Relaxed structures: R-3m BaSiF6(10-10) on Ia-3 Lu2O3(100)

2 cells of BaSiF6(10-10) on 1 of Lu2O3(100), with [1-21-3] along [001]; the film is strained by +4.3% and +1.5% in the plane and −1.2% along its normal. The learned potential PET-MAD placed the film on the substrate, for up to three pairs of terminations. DFT then relaxed up to 6 Å on each side of the interface, with the rest of the substrate held and the rest of the film rigid, and the same atoms of each slab alone.

The strained slab of R-3m BaSiF6(10-10) alone (18 Ba, 108 F and 18 Si atoms), relaxed in r2SCAN+rVV10:
144
Lattice="10.2395 0 0 0 10.2395 0 0 0 33.6" pbc="T T F"
F 4.134 1.096 7.35
F 9.252 6.217 7.356
F 6.434 1.741 8.029
F 4.775 3.394 8.011
F 1.313 6.866 8.03
F 9.898 8.511 8.017
Si 4.88 1.847 8.643
Si 10.001 6.965 8.648
Ba 7.378 4.356 8.788
Ba 2.259 9.48 8.788
F 5.029 0.293 9.383
F 8.524 0.348 9.409
F 3.313 1.996 9.36
F 10.146 5.408 9.383
F 3.407 5.467 9.409
F 8.429 7.113 9.351
F 0.571 1.009 9.868
F 9.13 2.659 9.854
F 5.693 6.124 9.87
F 4.006 7.781 9.86
F 5.566 2.546 10.092
F 0.45 7.67 10.092
Si 9.291 1.148 10.644
Si 4.172 6.268 10.644
Ba 1.668 3.746 10.684
Ba 6.788 8.864 10.684
F 7.791 1.345 11.425
F 7.638 4.654 11.374
F 4.397 4.781 11.439
F 2.672 6.467 11.423
F 2.522 9.773 11.373
F 9.515 9.902 11.441
F 10.073 1.955 11.924
F 4.952 7.077 11.924
F 4.8 0.061 12.06
F 3.172 1.788 12.064
F 9.921 5.181 12.065
F 8.292 6.908 12.064
Si 3.263 0.235 12.739
Ba 5.822 2.776 12.735
Si 8.383 5.355 12.739
Ba 0.702 7.896 12.735
F 1.727 0.415 13.417
F 1.675 3.803 13.389
F 8.449 3.798 13.417
F 6.847 5.535 13.417
F 3.33 8.918 13.417
F 6.795 8.923 13.389
F 3.991 0.916 14.107
F 7.453 0.929 14.076
F 3.949 4.31 14.086
F 2.333 6.049 14.076
F 9.111 6.036 14.107
F 9.069 9.43 14.086
Ba 10.085 1.936 14.764
Si 2.41 4.497 14.762
Ba 4.965 7.056 14.764
Si 7.53 9.617 14.762
F 5.941 2.95 15.423
F 0.822 8.07 15.423
F 2.476 2.945 15.45
F 0.874 4.681 15.451
F 7.596 8.064 15.45
F 5.994 9.801 15.451
F 1.48 0.075 16.11
F 8.257 0.063 16.14
F 8.215 3.457 16.119
F 3.138 5.183 16.14
F 6.599 5.195 16.11
F 3.096 8.577 16.119
Ba 4.112 1.083 16.798
Si 6.677 3.643 16.796
Ba 9.232 6.202 16.798
Si 1.557 8.763 16.796
F 6.743 2.091 17.484
F 10.208 2.097 17.456
F 5.141 3.828 17.484
F 1.623 7.211 17.484
F 5.088 7.217 17.456
F 0.021 8.948 17.484
F 0.626 4.342 18.143
F 5.746 9.462 18.143
F 2.242 2.604 18.153
F 7.404 4.329 18.174
F 7.362 7.723 18.153
F 2.284 9.449 18.174
Ba 8.379 0.229 18.831
Si 0.704 2.79 18.829
Ba 3.259 5.349 18.831
Si 5.823 7.91 18.829
F 0.77 1.238 19.517
F 4.235 1.244 19.49
F 9.407 2.975 19.518
F 5.89 6.358 19.517
F 9.354 6.363 19.49
F 4.287 8.095 19.518
F 6.509 1.75 20.187
F 1.431 3.476 20.207
F 4.893 3.489 20.177
F 1.389 6.87 20.187
F 6.551 8.596 20.207
F 10.013 8.608 20.177
Si 4.967 1.933 20.86
Ba 7.537 4.512 20.875
Si 10.087 7.052 20.86
Ba 2.417 9.632 20.875
F 5.061 0.381 21.545
F 3.429 2.104 21.544
F 10.181 5.501 21.545
F 8.548 7.224 21.544
F 8.388 0.209 21.693
F 3.269 5.329 21.693
F 0.437 0.814 22.199
F 8.965 2.506 22.186
F 5.707 2.642 22.231
F 5.556 5.934 22.199
F 3.846 7.625 22.186
F 0.587 7.761 22.231
Ba 1.437 3.528 22.924
Ba 6.557 8.648 22.924
Si 9.172 1.011 22.976
Si 4.053 6.131 22.976
F 7.789 4.746 23.548
F 2.67 9.866 23.548
F 7.646 1.153 23.748
F 2.526 6.273 23.748
F 4.207 4.61 23.757
F 9.327 9.73 23.757
F 9.944 1.798 24.217
F 4.824 6.918 24.217
F 4.923 0.182 24.285
F 3.206 1.884 24.281
F 10.043 5.301 24.285
F 8.326 7.004 24.281
Ba 5.963 2.919 24.818
Ba 0.843 8.039 24.818
Si 3.352 0.317 25.005
Si 8.472 5.436 25.005
F 1.799 0.412 25.622
F 8.582 3.885 25.624
F 6.919 5.532 25.622
F 3.462 9.005 25.624
F 4.099 1.072 26.302
F 9.219 6.192 26.302
